Relaxed surfaces of LiCu4Sn (F-43m)

Miller indices refer to the conventional cell with roughly a = 6.9 Å. A slab's termination, or an adsorbate's site, needn't be the most stable one. Unless it was free, the lattice is the bulk crystal's, which may come from another functional.

A (100) slab (40 Cu, 10 Li and 10 Sn atoms), relaxed in r2SCAN:
60
Lattice="6.9202 0 0 0 6.9202 0 0 0 31.5806" pbc="T T F"
Li 0 0 7.376
Cu 4.346 0.771 8.131
Cu 6.148 2.575 8.131
Cu 0.772 4.345 8.131
Cu 2.574 6.149 8.131
Sn 1.801 1.801 8.785
Sn 5.119 5.12 8.785
Cu 4.324 2.596 9.697
Cu 2.597 4.324 9.697
Cu 6.056 0.866 9.788
Cu 0.865 6.055 9.788
Li 3.46 0 10.661
Li 0 3.46 10.663
Cu 2.59 2.588 11.434
Cu 4.331 4.332 11.434
Cu 0.876 0.874 11.47
Cu 6.045 6.047 11.47
Sn 5.183 1.736 12.344
Sn 1.738 5.185 12.344
Cu 2.6 0.88 13.197
Cu 0.88 2.6 13.194
Cu 6.04 4.321 13.194
Cu 4.32 6.041 13.197
Li 0 0 14.062
Li 3.46 3.46 14.053
Cu 4.334 0.863 14.931
Cu 6.058 2.587 14.925
Cu 0.862 4.333 14.925
Cu 2.586 6.057 14.931
Sn 1.734 1.73 15.79
Sn 5.186 5.19 15.79
Cu 4.334 2.597 16.649
Cu 2.586 4.323 16.649
Cu 6.058 0.873 16.655
Cu 0.862 6.048 16.655
Li 3.46 0 17.527
Li 0 3.46 17.518
Cu 0.88 0.86 18.387
Cu 2.6 2.581 18.384
Cu 4.32 4.34 18.384
Cu 6.04 6.06 18.387
Sn 5.183 1.725 19.237
Sn 1.738 5.196 19.237
Cu 2.59 0.872 20.147
Cu 0.876 2.586 20.111
Cu 6.045 4.334 20.111
Cu 4.331 6.048 20.147
Li 0 0 20.918
Li 3.46 3.46 20.92
Cu 6.056 2.595 21.793
Cu 0.865 4.326 21.793
Cu 4.324 0.864 21.883
Cu 2.597 6.056 21.883
Sn 1.801 1.66 22.796
Sn 5.119 5.261 22.796
Cu 6.148 0.885 23.45
Cu 4.346 2.689 23.45
Cu 2.574 4.231 23.45
Cu 0.772 6.035 23.45
Li 0 3.46 24.205

A (311) slab (20 Cu, 5 Li and 5 Sn atoms), relaxed in r2SCAN with the first 11 atoms held:
30
Lattice="4.8933 0 0 -2.4467 8.1147 0 0 0 23.9293" pbc="T T F"
Cu 1.219 2.583 10.266
Cu 3.674 2.583 10.266
Cu 0 6.642 10.273
Sn 2.447 5.164 10.53
Cu 2.447 0.733 11.313
Li 0 4.426 12.095
Cu 2.447 2.953 12.36
Cu -1.219 7.009 12.353
Cu 1.219 7.009 12.353
Sn 0 1.475 12.616
Cu 2.447 5.159 13.4
Cu 0 0.035 7.357
Li 2.447 3.701 7.949
Cu 0 2.175 8.243
Cu -1.242 6.296 8.249
Cu 1.242 6.296 8.249
Sn 2.447 0.708 8.32
Cu 0 4.421 9.214
Li 0 0.016 10.071
Li 2.447 0.754 14.096
Cu 1.226 3.32 14.427
Cu 3.667 3.32 14.427
Cu 2.447 7.36 14.449
Sn 0 5.902 14.747
Cu 0 1.489 15.499
Li 2.447 5.195 16.275
Cu -1.171 7.817 16.417
Cu 1.171 7.817 16.417
Cu 0 3.716 16.489
Sn 2.447 2.245 16.705

A (110) slab (20 Cu, 5 Li and 5 Sn atoms), relaxed in r2SCAN:
30
Lattice="4.8933 0 0 0 6.9202 0 0 0 26.5049" pbc="T T F"
Cu 0 2.812 7.392
Cu 1.208 0.84 8.385
Cu 3.685 0.84 8.385
Li 2.447 3.447 8.423
Sn 0 5.272 8.428
Cu 2.447 5.986 9.452
Cu 0 2.508 9.669
Sn 2.447 1.713 10.842
Cu 1.227 4.322 10.802
Cu 3.667 4.322 10.802
Li 0 6.869 10.871
Cu 2.447 6.056 11.993
Cu 0 2.603 12.054
Cu 1.213 0.845 13.252
Cu 3.681 0.845 13.252
Li 2.447 3.48 13.252
Sn 0 5.178 13.252
Cu 0 2.603 14.451
Cu 2.447 6.056 14.511
Li 0 6.869 15.634
Sn 2.447 1.713 15.663
Cu 1.227 4.322 15.703
Cu 3.667 4.322 15.703
Cu 0 2.508 16.836
Cu 2.447 5.986 17.053
Cu 1.208 0.84 18.12
Cu 3.685 0.84 18.12
Li 2.447 3.447 18.082
Sn 0 5.272 18.077
Cu 0 2.812 19.113

A (111) slab (16 Cu, 4 Li and 4 Sn atoms), relaxed in r2SCAN with the first 8 atoms held:
24
Lattice="4.8933 0 0 -2.4467 4.2378 0 0 0 28.7651" pbc="T T F"
Sn 0 0 12.635
Cu 2.447 1.413 13.14
Li 0 2.825 13.634
Cu 1.228 0.709 15.131
Cu 3.666 0.709 15.131
Cu 2.447 2.82 15.131
Sn 0 2.825 16.631
Cu 0 0 17.135
Cu 0 1.393 7.274
Cu -1.24 3.541 7.274
Cu 1.24 3.541 7.274
Sn 2.447 1.413 8.435
Cu 0 2.825 9.205
Li 0 0 9.706
Cu -1.222 2.12 11.148
Cu 1.222 2.12 11.148
Cu 0 4.236 11.148
Li 2.447 1.413 17.673
Cu 0 1.406 19.12
Cu -1.229 3.535 19.12
Cu 1.229 3.535 19.12
Sn 2.447 1.413 20.694
Cu 0 2.825 21.097
Li 0 0 21.509

A (531) slab (36 Cu, 9 Li and 9 Sn atoms), relaxed in r2SCAN with the first 21 atoms held:
54
Lattice="8.4755 0 0 -1.4126 8.357 0 0 0 24.8035" pbc="T T F"
Cu 2.116 0.363 10.649
Cu 6.354 0.355 10.645
Cu 5.65 4.534 10.653
Li 0 4.298 11.087
Cu 0.005 1.433 11.232
Sn 7.063 6.924 11.38
Cu 2.116 2.504 11.815
Cu 6.354 2.512 11.819
Cu 1.413 6.683 11.823
Li 4.238 6.447 12.257
Cu 4.243 3.582 12.402
Sn 4.238 0.716 12.55
Cu 7.063 0.475 12.993
Cu 2.116 4.661 12.989
Cu 6.354 4.653 12.985
Li 1.413 0.239 13.427
Cu 0.005 5.731 13.572
Sn 0 2.865 13.719
Cu 2.825 2.624 14.162
Cu 2.116 6.802 14.154
Cu 6.354 6.81 14.158
Cu 0.19 6.644 7.313
Cu 4.901 2.247 7.353
Li 2.92 6.231 7.645
Sn 2.859 0.554 7.876
Cu 2.823 3.3 7.895
Cu 5.605 0.296 8.39
Cu 0.682 4.399 8.35
Cu 4.908 4.393 8.377
Li 7.007 8.311 8.725
Cu 7.057 5.477 8.829
Sn 7.061 2.654 8.987
Cu 1.293 2.292 9.39
Cu 4.955 6.573 9.486
Cu 0.669 6.509 9.56
Li 4.222 2.141 10.016
Cu 2.822 7.617 10.061
Sn 2.807 4.783 10.234
Li 5.658 2.381 14.476
Cu 4.255 7.889 14.735
Sn 4.224 5.037 14.933
Cu 3.529 0.607 15.34
Cu 7.042 4.735 15.278
Cu 7.814 0.552 15.416
Li 1.441 4.484 15.763
Cu 1.42 1.651 15.876
Sn 0.088 7.217 16.035
Cu 3.678 2.775 16.378
Cu 7.781 2.723 16.481
Cu 2.843 6.928 16.48
Li 5.69 6.745 16.876
Cu 5.722 3.771 17.019
Sn 5.644 1.005 17.07
Cu -0.624 5.049 17.413

A (531) slab (36 Cu, 9 Li and 9 Sn atoms), relaxed in r2SCAN with the first 18 atoms held:
54
Lattice="8.4755 0 0 -1.4126 8.357 0 0 0 24.3725" pbc="T T F"
Cu 0.704 6.563 10.649
Cu 1.413 2.385 10.657
Cu 4.942 6.571 10.653
Li 4.238 2.149 11.091
Cu 2.83 7.641 11.236
Sn 2.825 4.775 11.384
Cu 2.116 0.363 11.823
Cu 6.354 0.355 11.819
Cu 5.65 4.534 11.827
Li 0 4.298 12.261
Cu 0.005 1.433 12.406
Sn 7.063 6.924 12.554
Cu 2.116 2.504 12.989
Cu 6.354 2.512 12.993
Cu 1.413 6.683 12.997
Li 4.238 6.447 13.431
Cu 4.243 3.582 13.576
Sn 4.238 0.716 13.723
Cu 0.618 0.083 7.32
Cu 4.349 4.498 7.296
Cu 3.499 8.276 7.357
Li 7.115 4.075 7.629
Cu 7.028 1.165 7.814
Sn 5.654 6.726 7.784
Cu 4.883 2.262 8.267
Cu 0.638 2.228 8.385
Cu -0.043 6.495 8.366
Cu 2.8 3.322 8.84
Li 2.747 6.115 8.796
Sn 2.778 0.49 8.897
Cu 5.634 0.279 9.548
Cu 0.694 4.419 9.487
Cu 4.915 4.358 9.542
Cu 7.047 5.489 10.041
Li 7.035 8.33 9.99
Sn 7.041 2.64 10.229
Cu 2.101 4.639 14.125
Cu 6.353 4.658 14.148
Cu 7.017 0.503 14.17
Li 1.397 0.245 14.469
Cu 0.002 5.739 14.727
Sn -0.023 2.898 14.935
Cu 6.311 6.809 15.307
Cu 2.911 2.708 15.424
Cu 2.148 6.664 15.428
Li 5.615 2.339 15.837
Cu 4.19 7.818 15.86
Sn 4.297 5.008 15.982
Cu 3.427 0.504 16.325
Cu 7.784 0.569 16.412
Cu 7.055 4.806 16.479
Cu 1.367 1.573 16.84
Li 1.459 4.555 16.899
Sn -0.045 7.197 17.072

A (211) slab (32 Cu, 8 Li and 8 Sn atoms), relaxed in r2SCAN with the first 16 atoms held:
48
Lattice="4.8933 0 0 0 11.9862 0 0 0 25.5856" pbc="T T F"
Cu 2.447 0.494 11.378
Sn 2.447 4.994 11.378
Cu 0 6.494 11.383
Li 2.447 7.991 11.378
Cu 1.228 10.49 12.082
Cu 3.666 10.49 12.082
Sn 0 0.999 12.79
Cu 2.447 2.499 12.795
Li 0 3.995 12.79
Cu 0 8.485 12.79
Cu 1.219 6.494 13.494
Cu 3.674 6.494 13.494
Li 2.447 0 14.203
Cu 2.447 4.49 14.203
Sn 2.447 8.99 14.203
Cu 0 10.49 14.208
Cu 0 0.545 7.361
Cu 1.212 10.571 7.984
Cu 3.682 10.571 7.984
Sn 2.447 1.054 8.382
Cu 0 2.494 8.601
Li 2.447 4.041 8.573
Cu 2.447 8.519 8.653
Cu 1.249 6.521 9.325
Cu 3.644 6.521 9.325
Sn 0 8.919 9.798
Li 0 0.021 10.039
Cu 0 4.506 9.959
Cu 2.447 10.511 10.018
Cu 1.227 2.518 10.665
Cu 3.666 2.518 10.665
Cu 1.235 2.504 14.907
Cu 3.658 2.504 14.907
Li 0 7.991 15.543
Cu 0 0.497 15.592
Cu 2.447 6.463 15.619
Sn 0 4.957 15.68
Cu 1.227 10.495 16.283
Cu 3.666 10.495 16.283
Cu 0 2.487 17.009
Sn 2.447 1.068 17.064
Li 2.447 4.032 17.059
Cu 2.447 8.501 17.054
Cu 1.172 6.578 17.637
Cu 3.721 6.578 17.637
Sn 0 9.035 18.334
Li 0 11.971 18.3
Cu 2.447 10.555 18.369

A (511) slab (32 Cu, 8 Li and 8 Sn atoms), relaxed in r2SCAN with the first 17 atoms held:
48
Lattice="4.8933 0 0 -2.4467 12.7133 0 0 0 24.9298" pbc="T T F"
Sn 2.447 9.888 10.967
Cu 2.447 0.937 11.135
Cu -1.219 7.299 11.131
Cu 1.219 7.299 11.131
Li 0 4.709 11.3
Cu 2.447 3.299 11.804
Sn 0 1.883 12.299
Cu 2.447 5.645 12.467
Cu -1.219 12.008 12.463
Cu 1.219 12.008 12.463
Li 0 9.417 12.632
Cu 2.447 8.008 13.135
Sn 0 6.592 13.631
Cu 1.228 4.003 13.794
Cu 3.666 4.003 13.794
Cu 2.447 10.354 13.799
Li 2.447 1.413 13.964
Cu 2.446 12.305 7.346
Li 2.446 3.218 7.491
Cu 0.001 1.854 7.88
Sn 2.446 0.39 8.171
Cu -0.003 4.244 8.584
Cu -1.243 10.632 8.555
Cu 1.24 10.633 8.554
Li 2.444 8.03 8.674
Cu 0 6.507 9.216
Sn 2.445 5.201 9.602
Cu 1.226 2.577 9.809
Cu 3.668 2.574 9.81
Cu -0.002 8.925 9.788
Li 0 0.021 10.032
Cu -0.001 11.3 10.503
Cu 2.447 12.694 14.48
Sn 0 11.304 15.018
Cu 0 2.355 15.121
Cu -1.225 8.705 15.115
Cu 1.225 8.705 15.115
Li 2.447 6.101 15.217
Cu 0.001 4.699 15.785
Sn 2.448 3.273 16.346
Cu 1.271 0.746 16.361
Cu 3.624 0.744 16.362
Cu 0 7.073 16.472
Li 2.447 10.854 16.615
Cu -0.001 9.436 17.085
Sn 2.446 8.019 17.525
Cu 1.282 5.457 17.641
Cu 3.617 5.455 17.644

A (511) slab (32 Cu, 8 Li and 8 Sn atoms), relaxed in r2SCAN with the first 18 atoms held:
48
Lattice="4.8933 0 0 -2.4467 12.7133 0 0 0 25.0991" pbc="T T F"
Sn 2.447 9.888 10.967
Cu 2.447 0.937 11.135
Cu -1.219 7.299 11.131
Cu 1.219 7.299 11.131
Li 0 4.709 11.3
Cu 2.447 3.299 11.804
Sn 0 1.883 12.299
Cu 2.447 5.645 12.467
Cu -1.219 12.008 12.463
Cu 1.219 12.008 12.463
Li 0 9.417 12.632
Cu 2.447 8.008 13.135
Sn 0 6.592 13.631
Cu 1.228 4.003 13.794
Cu 3.666 4.003 13.794
Cu 2.447 10.354 13.799
Li 2.447 1.413 13.964
Cu 0 0.003 14.467
Cu 2.446 12.33 7.368
Cu 0.001 1.872 7.894
Sn 2.445 0.477 8.196
Cu -1.242 10.648 8.549
Cu 1.239 10.649 8.549
Cu -0.002 4.265 8.612
Li 2.445 8.008 8.672
Cu 0 6.523 9.217
Sn 2.445 5.151 9.56
Cu 1.231 2.589 9.801
Cu 3.663 2.588 9.801
Cu -0.002 8.94 9.793
Li -0.001 0.041 10.033
Cu -0.001 11.307 10.495
Sn 0.001 11.322 15.02
Cu 0 2.358 15.121
Cu -1.224 8.716 15.115
Cu 1.223 8.716 15.115
Li 2.447 6.13 15.206
Cu 0 4.729 15.771
Sn 2.447 3.29 16.313
Cu 1.266 0.747 16.378
Cu 3.63 0.746 16.378
Cu -0.001 7.095 16.492
Li 2.446 10.864 16.62
Cu -0.001 9.454 17.085
Sn 2.446 8.026 17.529
Cu 1.278 5.456 17.648
Cu 3.617 5.454 17.649
Li 0 2.896 17.779

A (331) slab (28 Cu, 7 Li and 7 Sn atoms), relaxed in r2SCAN with the first 16 atoms held:
42
Lattice="4.8933 0 0 2.4467 10.6648 0 0 0 25.1914" pbc="T T F"
Cu 1.228 5.335 10.91
Cu 3.666 5.335 10.91
Cu 4.893 10.663 10.915
Sn 2.447 2.807 11.506
Cu 2.447 7.293 11.701
Li 4.893 1.123 11.903
Cu 4.893 3.927 12.503
Cu 3.674 9.264 12.497
Cu 6.112 9.264 12.497
Sn 4.893 6.736 13.094
Cu 2.447 0.557 13.289
Li 2.447 5.052 13.49
Cu 1.219 2.529 14.085
Cu 3.674 2.529 14.085
Cu 2.447 7.856 14.091
Sn 0 0 14.681
Li 4.892 0.015 7.307
Cu 4.894 3.094 7.9
Cu 3.683 8.135 7.929
Cu 6.104 8.135 7.93
Sn 4.893 5.717 8.33
Cu 4.894 10.108 8.53
Li 2.447 3.929 8.753
Cu 2.447 6.587 9.249
Cu 1.214 1.414 9.27
Cu 3.678 1.416 9.272
Sn 2.446 9.557 9.976
Cu 4.894 3.312 10.209
Li 4.893 7.812 10.395
Cu 4.893 4.478 14.888
Li 4.893 8.979 14.955
Cu 2.447 1.063 15.639
Cu 3.659 6.471 15.66
Cu 6.125 6.471 15.66
Sn 2.445 4.011 16.333
Cu 2.445 8.435 16.521
Li 4.892 2.239 16.629
Cu 4.891 5.063 17.232
Cu 3.686 10.356 17.258
Cu 6.098 10.356 17.26
Sn 4.892 7.899 17.648
Cu 2.444 1.814 17.826

A (100) slab (20 Cu, 5 Li and 5 Sn atoms), relaxed in r2SCAN with the first 15 atoms held:
30
Lattice="4.8933 0 0 0 4.8933 0 0 0 30.7126" pbc="T T F"
Cu 0 1.228 11.468
Cu 0 3.666 11.468
Sn 2.447 0 12.33
Cu 1.219 2.447 13.192
Cu 3.674 2.447 13.192
Li 0 0 14.06
Cu 2.447 1.219 14.928
Cu 2.447 3.674 14.928
Sn 0 2.447 15.79
Cu 1.228 0 16.652
Cu 3.666 0 16.652
Li 2.447 2.447 17.52
Cu 0 1.228 18.388
Cu 0 3.666 18.388
Sn 2.447 0 19.25
Li 0 0 7.34
Cu 2.447 1.268 8.112
Cu 2.447 3.626 8.112
Sn 0 2.447 8.83
Cu 1.222 0 9.748
Cu 3.671 0 9.748
Li 2.447 2.447 10.675
Cu 1.215 2.447 20.134
Cu 3.679 2.447 20.134
Li 0 0 20.934
Cu 2.447 1.23 21.854
Cu 2.447 3.663 21.854
Sn 0 2.447 22.779
Cu 1.171 0 23.447
Cu 3.722 0 23.447

A (210) slab (28 Cu, 7 Li and 7 Sn atoms), relaxed in r2SCAN with the first 16 atoms held:
42
Lattice="6.9202 0 0 -3.4601 7.7371 0 0 0 25.1065" pbc="T T F"
Li 0 6.19 10.618
Cu 4.328 1.159 11
Cu 2.592 5.025 11.006
Sn -1.73 3.869 11.391
Cu 2.592 2.712 11.777
Cu -2.592 6.578 11.782
Li 0 1.547 12.165
Cu 0.868 4.254 12.548
Cu 2.592 0.383 12.553
Sn 1.73 6.963 12.939
Cu 4.328 1.936 13.33
Cu -0.868 5.807 13.324
Li 3.46 4.642 13.712
Cu -0.868 3.478 14.101
Cu -2.592 7.349 14.095
Sn 1.73 2.321 14.486
Cu 4.073 5.061 7.331
Li 3.36 7.722 7.672
Cu -0.886 6.509 7.959
Cu 1.057 2.711 8.1
Sn 1.616 5.372 8.206
Cu -0.885 4.199 8.585
Cu 4.272 0.237 8.755
Li 3.565 3.048 9.096
Cu 6.059 1.895 9.444
Cu -2.552 5.772 9.515
Sn 1.776 0.75 9.791
Cu 2.6 7.338 10.23
Cu 0.8 3.541 10.274
Cu 6.054 1.156 14.85
Cu 0.876 4.979 14.867
Li -0.03 7.706 15.125
Cu 2.61 6.537 15.617
Cu 4.448 2.767 15.74
Sn -1.783 5.424 16.059
Cu 2.647 4.229 16.352
Cu 0.763 0.417 16.527
Li 0.039 3.077 16.85
Cu 2.656 1.862 17.006
Cu 0.847 5.805 17.075
Sn 5.145 0.681 17.422
Cu -0.79 7.332 17.703
